Relaxed surfaces of Si2N2O (Pbcn)

Miller indices refer to the conventional cell with roughly a = 8.8 Å, b = 5.5 Å, c = 4.8 Å. A slab's termination, or an adsorbate's site, needn't be the most stable one. Unless it was free, the lattice is the bulk crystal's, which may come from another functional.

A (110) slab (24 N, 12 O and 24 Si atoms), relaxed in r2SCAN:
60
Lattice="4.854 0 0 0 10.4625 0 0 0 26.289" pbc="T T F"
N 1.686 1.143 6.961
N 0.741 6.375 6.961
Si 3.201 0.813 7.348
Si 4.08 6.044 7.348
O 3.468 4.577 7.413
O 3.813 9.808 7.413
N 4.138 2.005 8.069
N 3.143 7.236 8.069
Si 0.972 1.718 8.351
Si 1.455 6.95 8.351
Si 3.344 3.445 8.603
Si 3.937 8.676 8.603
N 1.692 3.189 8.948
N 0.735 8.421 8.948
O 1.092 0.613 9.572
O 1.335 5.844 9.572
N 4.129 4.004 10.044
Si 0.981 4.327 10.031
N 3.152 9.236 10.044
Si 1.446 9.558 10.031
Si 3.401 3.801 11.61
N 1.711 4.13 11.585
Si 3.88 9.032 11.61
N 0.716 9.361 11.585
O 3.698 2.283 12.105
O 3.583 7.514 12.105
N 4.148 4.912 12.703
N 3.134 10.143 12.703
Si 0.964 4.655 13.049
Si 1.463 9.886 13.049
Si 3.89 1.136 13.24
Si 3.391 6.367 13.24
N 0.706 0.879 13.586
N 1.721 6.11 13.586
O 1.156 3.508 14.184
O 1.271 8.739 14.184
N 3.143 1.661 14.704
Si 1.453 1.99 14.679
N 4.138 6.892 14.704
Si 0.974 7.221 14.679
N 0.725 1.787 16.245
N 1.702 7.018 16.245
Si 3.873 1.464 16.258
Si 3.408 6.695 16.258
O 3.762 5.178 16.717
O 3.519 10.41 16.717
N 3.163 2.601 17.341
N 4.119 7.833 17.341
Si 1.51 2.346 17.686
Si 0.917 7.577 17.686
Si 3.882 4.073 17.938
Si 3.399 9.304 17.938
N 0.716 3.786 18.22
N 1.711 9.017 18.22
O 1.386 1.214 18.876
Si 1.653 4.978 18.941
O 1.041 6.445 18.876
Si 0.774 10.209 18.941
N 3.168 4.647 19.328
N 4.113 9.879 19.328

A (100) slab (32 N, 16 O and 32 Si atoms), relaxed in r2SCAN:
80
Lattice="7.3386 0 0 0.9173 7.281 0 0 0 31.5157" pbc="T T F"
O 1.593 0.088 6.808
O 5.656 1.669 7.455
Si 2.275 6.882 8.231
Si 5.919 0.442 8.593
N 7.925 6.4 8.628
Si 5.516 2.813 8.687
N 3.213 5.43 8.802
Si 2.697 3.875 8.864
N 3.812 2.684 9.012
N 5.894 4.467 9.045
N 1.112 3.558 9.176
N 5.309 7.21 9.227
N 1.762 0.785 9.515
Si 7.493 4.981 9.506
Si 4.738 5.647 9.584
N 6.385 1.72 9.704
Si 3.383 1.19 9.825
Si 0.667 2.005 9.956
O 7.624 5.221 11.124
O 4.516 5.542 11.21
O 3.682 1.595 11.372
O 0.878 2.255 11.506
Si 7.472 5.208 12.755
Si 4.654 5.937 12.796
Si 3.384 1.57 12.969
Si 0.61 2.354 13.072
N 6.287 6.39 13.168
N 6.892 3.674 13.321
N 3.679 7.273 13.26
N 2.218 2.674 13.566
N 1.614 5.455 13.608
N 7.441 0.893 13.799
N 4.846 1.84 13.831
N 4.238 4.562 13.75
Si 2.223 6.988 14.114
Si 5.809 0.461 14.152
Si 5.442 3.425 14.204
Si 2.621 4.183 14.218
O 5.708 0.071 15.725
O 2.555 6.88 15.691
O 5.759 3.569 15.791
O 2.49 4.042 15.825
Si 6.025 0.216 17.312
Si 2.425 6.738 17.298
Si 5.658 3.179 17.364
Si 2.823 3.933 17.402
N 6.621 1.8 17.684
N 4.025 2.748 17.717
N 0.807 6.359 17.765
N 3.431 5.467 17.908
N 1.909 0.967 17.95
N 5.492 7.248 18.195
N 1.366 3.648 18.256
N 6.097 4.532 18.348
Si 3.518 1.286 18.444
Si 0.744 2.07 18.546
Si 7.73 4.984 18.72
Si 4.912 5.714 18.76
O 3.25 1.386 20.01
O 0.446 2.045 20.144
O 7.867 5.38 20.306
O 4.76 5.7 20.392
Si 3.461 1.636 21.56
Si 0.745 2.451 21.691
N 5.082 1.921 21.811
Si 7.646 5.274 21.932
N 2.365 2.855 22
Si 4.891 5.941 22.01
N 3.016 0.083 22.34
N 7.074 3.712 22.289
N 0.316 0.957 22.504
N 6.49 6.454 22.471
N 1.832 5.491 22.714
Si 2.348 7.046 22.652
Si 5.95 0.827 22.829
Si 5.548 3.198 22.923
N 4.458 4.522 22.888
Si 2.77 4.04 23.285
O 5.811 1.972 24.061
O 2.535 3.553 24.708

A (010) slab (16 N, 8 O and 16 Si atoms), relaxed in r2SCAN:
40
Lattice="4.854 0 0 0 8.8978 0 0 0 23.3635" pbc="T T F"
N 4.1 2.523 6.826
O 1.214 4.449 6.841
N 3.181 6.375 6.826
Si 0.726 2.97 7.227
Si 1.701 5.928 7.227
O 3.641 0 7.816
Si 3.424 1.599 8.036
Si 3.857 7.298 8.036
N 1.736 2.046 8.238
N 0.691 6.852 8.238
N 4.15 1.941 9.616
N 3.131 6.957 9.616
Si 0.968 1.577 9.748
Si 1.459 7.321 9.748
O 1.214 0 10.005
O 3.641 4.449 10.532
Si 3.408 2.869 10.853
Si 3.873 6.029 10.853
N 1.729 2.5 10.992
N 0.698 6.398 10.992
N 4.156 2.5 12.372
N 3.125 6.398 12.372
Si 0.981 2.869 12.511
Si 1.446 6.029 12.511
O 1.214 4.449 12.831
O 3.641 0 13.358
Si 3.395 1.577 13.615
Si 3.886 7.321 13.615
N 1.723 1.941 13.748
N 0.704 6.957 13.748
N 4.163 2.046 15.125
N 3.118 6.852 15.125
Si 0.997 1.599 15.327
Si 1.43 7.298 15.327
O 1.214 0 15.548
Si 3.153 2.97 16.137
Si 4.128 5.928 16.137
N 1.673 2.523 16.538
O 3.641 4.449 16.522
N 0.754 6.375 16.538

A (120) slab (32 N, 16 O and 32 Si atoms), relaxed in r2SCAN:
80
Lattice="4.854 0 0 0 18.6274 0 0 0 24.1209" pbc="T T F"
N 4.014 0.354 6.899
O 3.281 3.028 6.98
N 0.652 4.8 6.998
Si 3.977 4.43 7.279
Si 0.638 0.033 7.413
O 1.18 17.154 7.396
Si 3.298 1.569 7.771
N 3.246 15.413 8.007
N 1.637 1.195 8.138
N 3.07 5.464 8.241
N 1.74 10.009 8.214
Si 1.749 15.913 8.245
O 3.807 8.111 8.278
Si 1.393 5.088 8.461
Si 3.246 9.579 8.539
Si 3.887 6.707 9.132
N 4.065 1.855 9.344
Si 0.917 2.145 9.432
O 1.334 3.702 9.37
N 0.683 6.364 9.406
Si 3.93 14.858 9.423
N 4.195 10.565 9.506
N 0.76 15.336 9.498
O 3.779 13.248 9.62
Si 1.029 10.222 9.703
Si 3.44 11.86 10.388
O 1.129 8.832 10.605
N 1.767 11.518 10.632
N 3.106 6.873 10.669
Si 1.41 7.235 10.717
Si 3.357 1.248 10.803
N 3.199 15.609 10.848
N 1.657 1.535 10.87
O 3.705 18.283 10.861
Si 1.521 15.314 11.085
Si 3.934 16.903 11.702
O 1.252 13.904 11.825
N 4.183 11.939 11.945
Si 1.011 12.296 11.973
N 0.761 16.593 11.967
Si 3.843 6.331 12.148
N 4.093 2.034 12.154
N 0.671 6.688 12.176
O 3.602 4.723 12.296
Si 0.92 1.724 12.419
Si 3.333 3.314 13.036
O 1.149 0.345 13.259
N 1.655 3.019 13.273
N 3.197 17.092 13.251
Si 1.497 17.38 13.318
Si 3.444 11.393 13.404
N 3.087 7.11 13.489
O 3.725 9.796 13.516
N 1.748 11.755 13.452
Si 1.414 6.767 13.733
Si 3.826 8.406 14.418
O 1.075 5.38 14.501
N 4.094 3.291 14.623
N 0.659 8.062 14.615
Si 0.924 3.769 14.698
N 4.171 12.264 14.715
Si 3.937 16.482 14.689
O 3.52 14.925 14.751
N 0.789 16.773 14.777
Si 0.968 11.921 14.989
Si 1.608 9.049 15.582
Si 3.462 13.54 15.66
O 1.047 10.517 15.842
Si 3.106 2.715 15.876
N 3.114 8.618 15.907
N 1.784 13.164 15.88
N 3.217 17.433 15.983
N 1.608 3.214 16.114
Si 1.556 17.058 16.35
O 3.674 1.474 16.725
Si 4.216 18.594 16.708
Si 0.877 14.198 16.842
N 4.202 13.828 17.123
O 1.573 15.6 17.141
N 0.84 18.273 17.222
